Relaxed structures from a DFT study of the reaction SiH4(g) + H* → SiH3* + H2(g) (exchange with a surface group; the molecule's Si atom gives one of its own H atoms to the leaving group, and takes the surface's) at a surface Ge atom on H-covered Ge(111)

They can include metastable forms and reference structures, such as a clean host or a free molecule. Learned potentials proposed many of the starting structures, and made any amorphous part.

A slab (Ge72H22Si), relaxed in r2SCAN+rVV10 with the first 27 atoms held:
95
Lattice="12.0007 0 0 -6.0004 10.3929 0 0 0 32.5" pbc="T T F"
H 0 0 6
H 4 0 6
H 8.001 0 6
H -2 3.464 6
H 2 3.464 6
H 6 3.464 6
H -4 6.929 6
H 0 6.929 6
H 4 6.929 6
Ge 0 0 7.54
Ge 4 0 7.54
Ge 8.001 0 7.54
Ge -2 3.464 7.54
Ge 2 3.464 7.54
Ge 6 3.464 7.54
Ge -4 6.929 7.54
Ge 0 6.929 7.54
Ge 4 6.929 7.54
Ge 0 2.309 8.357
Ge 4 2.309 8.357
Ge 8.001 2.309 8.357
Ge -2 5.774 8.357
Ge 2 5.774 8.357
Ge 6 5.774 8.357
Ge -4 9.238 8.357
Ge 0 9.238 8.357
Ge 4 9.238 8.357
Ge 0.002 2.309 10.794
Ge 4.003 2.31 10.795
Ge 8.003 2.308 10.794
Ge -1.998 5.772 10.794
Ge 2.003 5.772 10.795
Ge 6.003 5.772 10.794
Ge -3.999 9.235 10.795
Ge 0.003 9.236 10.796
Ge 4.002 9.236 10.795
Ge 2.005 1.152 11.605
Ge 6.005 1.152 11.611
Ge 10.004 1.152 11.612
Ge 0.003 4.617 11.611
Ge 4.005 4.619 11.614
Ge 8.004 4.616 11.611
Ge -1.996 8.08 11.611
Ge 2.005 8.08 11.616
Ge 6.002 8.079 11.614
Ge 2.007 1.149 14.048
Ge 6.007 1.151 14.057
Ge 10.006 1.151 14.058
Ge 0.005 4.616 14.057
Ge 4.007 4.619 14.062
Ge 8.007 4.615 14.057
Ge -1.994 8.079 14.057
Ge 2.008 8.078 14.064
Ge 6.003 8.076 14.062
Ge -1.993 3.46 14.876
Ge 2.008 3.456 14.865
Ge 6.008 3.459 14.875
Ge -3.993 6.923 14.875
Ge 0.007 6.924 14.878
Ge 4.007 6.924 14.898
Ge -5.991 10.389 14.866
Ge -1.993 10.388 14.871
Ge 2.007 10.388 14.878
Ge -1.991 3.458 17.317
Ge 2.009 3.452 17.301
Ge 6.009 3.458 17.315
Ge -3.991 6.923 17.315
Ge 0.006 6.924 17.32
Ge 4.009 6.923 17.349
Ge -5.988 10.389 17.304
Ge -1.992 10.387 17.311
Ge 2.008 10.388 17.321
Ge 0.012 2.301 18.093
Ge 4.009 2.303 18.094
Ge 8.01 2.305 18.101
Ge -1.991 5.767 18.101
Ge 2.001 5.753 18.095
Ge 6.018 5.763 18.108
Ge -3.991 9.233 18.095
Ge 0.007 9.234 18.1
Ge 4.017 9.245 18.101
H 0.021 2.297 19.635
H 4.005 2.304 19.636
H 8.012 2.306 19.643
H 1.971 5.697 19.635
H 6.046 5.747 19.649
H -1.989 5.766 19.643
H -3.992 9.235 19.637
H -0.008 9.243 19.641
H 4.047 9.292 19.641
H 4.054 6.874 21.023
H 1.96 8.088 21.022
Si 2.922 7.336 21.861
H 2.241 6.164 22.462
H 3.434 8.219 22.936

A slab (Ge72H22Si), relaxed in r2SCAN+rVV10 with the first 27 atoms held:
95
Lattice="12.0007 0 0 -6.0004 10.3929 0 0 0 32.5" pbc="T T F"
H 0 0 6
H 4 0 6
H 8.001 0 6
H -2 3.464 6
H 2 3.464 6
H 6 3.464 6
H -4 6.929 6
H 0 6.929 6
H 4 6.929 6
Ge 0 0 7.54
Ge 4 0 7.54
Ge 8.001 0 7.54
Ge -2 3.464 7.54
Ge 2 3.464 7.54
Ge 6 3.464 7.54
Ge -4 6.929 7.54
Ge 0 6.929 7.54
Ge 4 6.929 7.54
Ge 0 2.309 8.357
Ge 4 2.309 8.357
Ge 8.001 2.309 8.357
Ge -2 5.774 8.357
Ge 2 5.774 8.357
Ge 6 5.774 8.357
Ge -4 9.238 8.357
Ge 0 9.238 8.357
Ge 4 9.238 8.357
Ge 0.001 2.309 10.795
Ge 4.004 2.309 10.795
Ge 8.003 2.308 10.794
Ge -1.998 5.772 10.794
Ge 2.002 5.772 10.795
Ge 6.003 5.772 10.794
Ge -3.998 9.236 10.794
Ge 0.003 9.236 10.795
Ge 4.002 9.237 10.795
Ge 2.004 1.153 11.606
Ge 6.005 1.152 11.612
Ge 10.003 1.153 11.613
Ge 0.003 4.618 11.612
Ge 4.005 4.618 11.612
Ge 8.004 4.617 11.612
Ge -1.996 8.08 11.612
Ge 2.004 8.081 11.615
Ge 6.004 8.08 11.612
Ge 2.006 1.151 14.048
Ge 6.008 1.151 14.059
Ge 10.005 1.151 14.059
Ge 0.005 4.617 14.059
Ge 4.007 4.617 14.059
Ge 8.006 4.616 14.058
Ge -1.994 8.078 14.059
Ge 2.006 8.08 14.062
Ge 6.005 8.078 14.059
Ge -1.993 3.46 14.877
Ge 2.008 3.458 14.867
Ge 6.008 3.46 14.877
Ge -3.993 6.924 14.877
Ge 0.008 6.925 14.883
Ge 4.007 6.925 14.883
Ge -5.991 10.389 14.867
Ge -1.995 10.389 14.868
Ge 2.007 10.388 14.884
Ge -1.991 3.459 17.318
Ge 2.009 3.456 17.305
Ge 6.009 3.459 17.318
Ge -3.992 6.924 17.319
Ge 0.009 6.925 17.326
Ge 4.008 6.923 17.326
Ge -5.989 10.389 17.305
Ge -1.994 10.389 17.306
Ge 2.009 10.387 17.328
Ge 0.012 2.302 18.094
Ge 4.008 2.302 18.094
Ge 8.011 2.305 18.103
Ge -1.991 5.768 18.103
Ge 2.01 5.758 18.099
Ge 6.011 5.767 18.104
Ge -3.991 9.235 18.094
Ge 0.001 9.238 18.101
Ge 4.019 9.236 18.1
H 0.02 2.296 19.636
H 4.004 2.298 19.636
H 8.013 2.31 19.646
H 2.011 5.717 19.638
H -1.991 5.765 19.646
H 6.015 5.764 19.646
H -3.99 9.24 19.637
H -0.029 9.253 19.641
H 4.056 9.253 19.64
H 2.003 8.153 20.827
Si 2.142 7.824 22.264
H 2.351 6.364 22.416
H 3.305 8.553 22.823
H 0.909 8.227 22.98

A slab (Ge72H20Si), relaxed in r2SCAN+rVV10 with the first 27 atoms held:
93
Lattice="12.0007 0 0 -6.0004 10.3929 0 0 0 32.5" pbc="T T F"
H 0 0 6
H 4 0 6
H 8.001 0 6
H -2 3.464 6
H 2 3.464 6
H 6 3.464 6
H -4 6.929 6
H 0 6.929 6
H 4 6.929 6
Ge 0 0 7.54
Ge 4 0 7.54
Ge 8.001 0 7.54
Ge -2 3.464 7.54
Ge 2 3.464 7.54
Ge 6 3.464 7.54
Ge -4 6.929 7.54
Ge 0 6.929 7.54
Ge 4 6.929 7.54
Ge 0 2.309 8.357
Ge 4 2.309 8.357
Ge 8.001 2.309 8.357
Ge -2 5.774 8.357
Ge 2 5.774 8.357
Ge 6 5.774 8.357
Ge -4 9.238 8.357
Ge 0 9.238 8.357
Ge 4 9.238 8.357
Ge 0.002 2.308 10.794
Ge 4.003 2.308 10.794
Ge 8.003 2.308 10.794
Ge -1.998 5.772 10.794
Ge 2.002 5.772 10.795
Ge 6.003 5.772 10.794
Ge -3.998 9.237 10.794
Ge 0.002 9.237 10.794
Ge 4.002 9.237 10.794
Ge 2.004 1.152 11.611
Ge 6.004 1.152 11.612
Ge 10.004 1.152 11.612
Ge 0.004 4.616 11.612
Ge 4.005 4.617 11.612
Ge 8.004 4.616 11.612
Ge -1.997 8.081 11.611
Ge 2.004 8.081 11.612
Ge 6.004 8.081 11.611
Ge 2.006 1.151 14.057
Ge 6.006 1.151 14.059
Ge 10.006 1.151 14.059
Ge 0.006 4.615 14.058
Ge 4.006 4.615 14.058
Ge 8.006 4.615 14.058
Ge -1.995 8.08 14.056
Ge 2.006 8.08 14.058
Ge 6.006 8.079 14.057
Ge -1.993 3.46 14.878
Ge 2.008 3.459 14.874
Ge 6.008 3.46 14.878
Ge -3.993 6.924 14.874
Ge 0.007 6.924 14.873
Ge 4.008 6.924 14.874
Ge -5.993 10.388 14.874
Ge -1.993 10.388 14.874
Ge 2.007 10.388 14.878
Ge -1.991 3.458 17.319
Ge 2.009 3.463 17.315
Ge 6.009 3.459 17.32
Ge -3.992 6.924 17.315
Ge 0.014 6.921 17.314
Ge 4.005 6.92 17.315
Ge -5.991 10.387 17.315
Ge -1.991 10.387 17.315
Ge 2.009 10.387 17.32
Ge 0.012 2.303 18.099
Ge 4.009 2.303 18.099
Ge 8.011 2.303 18.102
Ge -1.989 5.769 18.098
Ge 2.01 5.767 18.128
Ge 6.01 5.769 18.099
Ge -3.99 9.232 18.098
Ge 0.009 9.23 18.099
Ge 4.011 9.23 18.099
H 0.012 2.294 19.641
H 4.01 2.3 19.641
H 8.013 2.302 19.645
H -1.989 5.77 19.641
H 6.019 5.77 19.642
H -3.987 9.231 19.641
H 0.006 9.234 19.641
H 4.016 9.229 19.641
Si 2.014 5.767 20.508
H 0.904 4.92 21.015
H 3.302 5.228 21.013
H 1.835 7.152 21.013

A slab (Ge72H22Si), relaxed in r2SCAN+rVV10 with the first 27 atoms held:
95
Lattice="12.0007 0 0 -6.0004 10.3929 0 0 0 32.5" pbc="T T F"
H 0 0 6
H 4 0 6
H 8.001 0 6
H -2 3.464 6
H 2 3.464 6
H 6 3.464 6
H -4 6.929 6
H 0 6.929 6
H 4 6.929 6
Ge 0 0 7.54
Ge 4 0 7.54
Ge 8.001 0 7.54
Ge -2 3.464 7.54
Ge 2 3.464 7.54
Ge 6 3.464 7.54
Ge -4 6.929 7.54
Ge 0 6.929 7.54
Ge 4 6.929 7.54
Ge 0 2.309 8.357
Ge 4 2.309 8.357
Ge 8.001 2.309 8.357
Ge -2 5.774 8.357
Ge 2 5.774 8.357
Ge 6 5.774 8.357
Ge -4 9.238 8.357
Ge 0 9.238 8.357
Ge 4 9.238 8.357
Ge 0.002 2.308 10.794
Ge 4.003 2.31 10.795
Ge 8.003 2.308 10.794
Ge -1.998 5.772 10.794
Ge 2.002 5.772 10.795
Ge 6.003 5.772 10.794
Ge -3.999 9.235 10.794
Ge 0.004 9.236 10.795
Ge 4.002 9.236 10.795
Ge 2.005 1.152 11.606
Ge 6.005 1.152 11.611
Ge 10.004 1.152 11.611
Ge 0.003 4.617 11.611
Ge 4.005 4.619 11.614
Ge 8.004 4.616 11.611
Ge -1.996 8.081 11.611
Ge 2.005 8.08 11.615
Ge 6.002 8.079 11.614
Ge 2.007 1.149 14.048
Ge 6.007 1.151 14.056
Ge 10.006 1.151 14.057
Ge 0.005 4.616 14.056
Ge 4.007 4.619 14.061
Ge 8.007 4.615 14.057
Ge -1.994 8.079 14.056
Ge 2.008 8.078 14.063
Ge 6.003 8.077 14.061
Ge -1.993 3.46 14.875
Ge 2.008 3.456 14.864
Ge 6.008 3.459 14.874
Ge -3.993 6.924 14.874
Ge 0.007 6.924 14.877
Ge 4.007 6.925 14.897
Ge -5.991 10.389 14.866
Ge -1.993 10.388 14.871
Ge 2.007 10.388 14.877
Ge -1.991 3.458 17.316
Ge 2.009 3.452 17.301
Ge 6.009 3.458 17.314
Ge -3.991 6.923 17.314
Ge 0.007 6.924 17.318
Ge 4.009 6.923 17.348
Ge -5.988 10.389 17.303
Ge -1.992 10.387 17.311
Ge 2.008 10.389 17.319
Ge 0.012 2.301 18.093
Ge 4.009 2.303 18.093
Ge 8.01 2.304 18.1
Ge -1.991 5.767 18.099
Ge 2.002 5.753 18.094
Ge 6.018 5.763 18.107
Ge -3.991 9.233 18.094
Ge 0.007 9.234 18.1
Ge 4.016 9.245 18.1
H 0.021 2.298 19.635
H 4.005 2.306 19.636
H 8.012 2.305 19.642
H 1.971 5.697 19.634
H 6.047 5.747 19.648
H -1.989 5.766 19.642
H -3.992 9.235 19.637
H -0.006 9.242 19.641
H 4.043 9.293 19.64
H 4.07 6.892 21.001
H 1.952 8.064 21.052
Si 2.943 7.319 21.864
H 2.296 6.123 22.456
H 3.454 8.195 22.945

A slab (Ge72H22Si), relaxed in r2SCAN+rVV10 with the first 27 atoms held:
95
Lattice="12.0007 0 0 -6.0004 10.3929 0 0 0 32.5" pbc="T T F"
H 0 0 6
H 4 0 6
H 8.001 0 6
H -2 3.464 6
H 2 3.464 6
H 6 3.464 6
H -4 6.929 6
H 0 6.929 6
H 4 6.929 6
Ge 0 0 7.54
Ge 4 0 7.54
Ge 8.001 0 7.54
Ge -2 3.464 7.54
Ge 2 3.464 7.54
Ge 6 3.464 7.54
Ge -4 6.929 7.54
Ge 0 6.929 7.54
Ge 4 6.929 7.54
Ge 0 2.309 8.357
Ge 4 2.309 8.357
Ge 8.001 2.309 8.357
Ge -2 5.774 8.357
Ge 2 5.774 8.357
Ge 6 5.774 8.357
Ge -4 9.238 8.357
Ge 0 9.238 8.357
Ge 4 9.238 8.357
Ge 0.002 2.308 10.794
Ge 4.003 2.309 10.795
Ge 8.003 2.308 10.794
Ge -1.998 5.772 10.794
Ge 2.002 5.772 10.794
Ge 6.003 5.773 10.794
Ge -3.999 9.236 10.794
Ge 0.004 9.236 10.794
Ge 4.003 9.236 10.794
Ge 2.005 1.152 11.61
Ge 6.004 1.152 11.61
Ge 10.005 1.152 11.611
Ge 0.004 4.616 11.611
Ge 4.004 4.619 11.614
Ge 8.004 4.617 11.611
Ge -1.996 8.082 11.61
Ge 2.006 8.08 11.614
Ge 6.003 8.08 11.614
Ge 2.007 1.15 14.055
Ge 6.005 1.15 14.055
Ge 10.006 1.151 14.056
Ge 0.006 4.615 14.056
Ge 4.006 4.618 14.06
Ge 8.007 4.615 14.056
Ge -1.995 8.08 14.055
Ge 2.009 8.078 14.06
Ge 6.004 8.078 14.06
Ge -1.993 3.46 14.875
Ge 2.008 3.458 14.871
Ge 6.008 3.459 14.872
Ge -3.992 6.924 14.872
Ge 0.006 6.925 14.871
Ge 4.008 6.924 14.893
Ge -5.992 10.388 14.872
Ge -1.993 10.388 14.876
Ge 2.007 10.388 14.872
Ge -1.991 3.458 17.316
Ge 2.008 3.457 17.31
Ge 6.01 3.457 17.311
Ge -3.99 6.923 17.312
Ge 0.008 6.923 17.309
Ge 4.01 6.922 17.342
Ge -5.991 10.388 17.312
Ge -1.992 10.387 17.318
Ge 2.008 10.388 17.312
Ge 0.011 2.303 18.097
Ge 4.01 2.305 18.096
Ge 8.01 2.303 18.097
Ge -1.989 5.768 18.095
Ge 2.002 5.762 18.098
Ge 6.019 5.761 18.102
Ge -3.992 9.231 18.098
Ge 0.011 9.23 18.097
Ge 4.01 9.241 18.101
H 0.016 2.301 19.639
H 4.012 2.31 19.639
H 8.01 2.301 19.639
H 1.971 5.741 19.637
H 6.052 5.741 19.643
H -1.985 5.769 19.637
H -3.994 9.227 19.64
H 0.017 9.226 19.64
H 4.011 9.274 19.642
H 4.111 6.987 20.899
H 2.464 5.911 22.307
Si 3.737 6.671 22.297
H 4.805 5.855 22.921
H 3.566 7.932 23.057

A slab (Ge72H20Si), relaxed in r2SCAN+rVV10 with the first 27 atoms held:
93
Lattice="12.0007 0 0 -6.0004 10.3929 0 0 0 32.5" pbc="T T F"
H 0 0 6
H 4 0 6
H 8.001 0 6
H -2 3.464 6
H 2 3.464 6
H 6 3.464 6
H -4 6.929 6
H 0 6.929 6
H 4 6.929 6
Ge 0 0 7.54
Ge 4 0 7.54
Ge 8.001 0 7.54
Ge -2 3.464 7.54
Ge 2 3.464 7.54
Ge 6 3.464 7.54
Ge -4 6.929 7.54
Ge 0 6.929 7.54
Ge 4 6.929 7.54
Ge 0 2.309 8.357
Ge 4 2.309 8.357
Ge 8.001 2.309 8.357
Ge -2 5.774 8.357
Ge 2 5.774 8.357
Ge 6 5.774 8.357
Ge -4 9.238 8.357
Ge 0 9.238 8.357
Ge 4 9.238 8.357
Ge 0.003 2.305 10.793
Ge 4.006 2.306 10.794
Ge 8.003 2.309 10.795
Ge -1.997 5.773 10.795
Ge 2.004 5.773 10.794
Ge 6.005 5.772 10.795
Ge -3.996 9.236 10.795
Ge 0.004 9.237 10.795
Ge 4.007 9.236 10.794
Ge 2.007 1.151 11.61
Ge 6.007 1.152 11.611
Ge 10.004 1.152 11.609
Ge 0.004 4.615 11.609
Ge 4.005 4.615 11.609
Ge 8.007 4.617 11.613
Ge -1.993 8.081 11.611
Ge 2.007 8.083 11.61
Ge 6.006 8.08 11.61
Ge 2.009 1.151 14.056
Ge 6.01 1.15 14.057
Ge 10.007 1.151 14.055
Ge 0.006 4.613 14.056
Ge 4.009 4.614 14.054
Ge 8.008 4.615 14.058
Ge -1.991 8.081 14.055
Ge 2.008 8.082 14.056
Ge 6.01 8.081 14.055
Ge -1.991 3.458 14.875
Ge 2.007 3.458 14.869
Ge 6.01 3.46 14.876
Ge -3.991 6.925 14.871
Ge 0.01 6.923 14.871
Ge 4.011 6.922 14.87
Ge -5.99 10.389 14.872
Ge -1.991 10.389 14.874
Ge 2.01 10.389 14.876
Ge -1.99 3.459 17.316
Ge 2.01 3.465 17.309
Ge 6.01 3.457 17.318
Ge -3.99 6.921 17.312
Ge 0.013 6.919 17.313
Ge 4.008 6.921 17.311
Ge -5.989 10.388 17.313
Ge -1.99 10.387 17.313
Ge 2.01 10.385 17.32
Ge 0.013 2.305 18.096
Ge 4.009 2.303 18.097
Ge 8.012 2.302 18.101
Ge -1.987 5.768 18.099
Ge 2.012 5.768 18.125
Ge 6.012 5.768 18.098
Ge -3.989 9.23 18.096
Ge 0.009 9.229 18.099
Ge 4.014 9.23 18.099
H 0.015 2.299 19.639
H 4.009 2.295 19.64
H 8.017 2.303 19.643
H -1.986 5.768 19.643
H 6.018 5.77 19.64
H -3.989 9.23 19.638
H 0.007 9.23 19.641
H 4.023 9.229 19.642
Si 2.03 5.759 20.505
H 0.904 4.935 21.015
H 3.309 5.187 20.996
H 1.888 7.145 21.021
